Relaxed structures from a DFT study of the gas-phase insertion WOF4 + SiCl2 → WO(SiCl2F)F3

They can include metastable forms and fragments. Learned potentials proposed many of the starting structures.

A free molecule (2 Cl, 4 F, 1 O, 1 Si and 1 W atoms, singlet), relaxed in ωB97X-D3(BJ):
9
pbc="F F F"
W 1.016 0.527 -0.457
F 0.367 -0.399 -1.923
F 2.702 -0.227 -0.738
F 1.388 0.664 1.351
F -1.576 0.337 1.878
Si -1.16 -0.383 0.528
Cl -0.663 -2.311 0.949
Cl -2.74 -0.32 -0.729
O 0.666 2.112 -0.859

The reactants' complex (2 Cl, 4 F, 1 O, 1 Si and 1 W atoms, singlet), relaxed in ωB97X-D3(BJ):
9
pbc="F F F"
W 0.52 -0.316 0.85
F 2.153 0.347 1.34
F -1.104 -0.744 -0.243
F 1.272 -1.712 -0.102
F -0.335 1.284 1.174
O 0.057 -1.149 2.217
Cl -2.321 1.524 -1.633
Si -1.11 -0.093 -2.095
Cl 0.868 0.86 -1.509
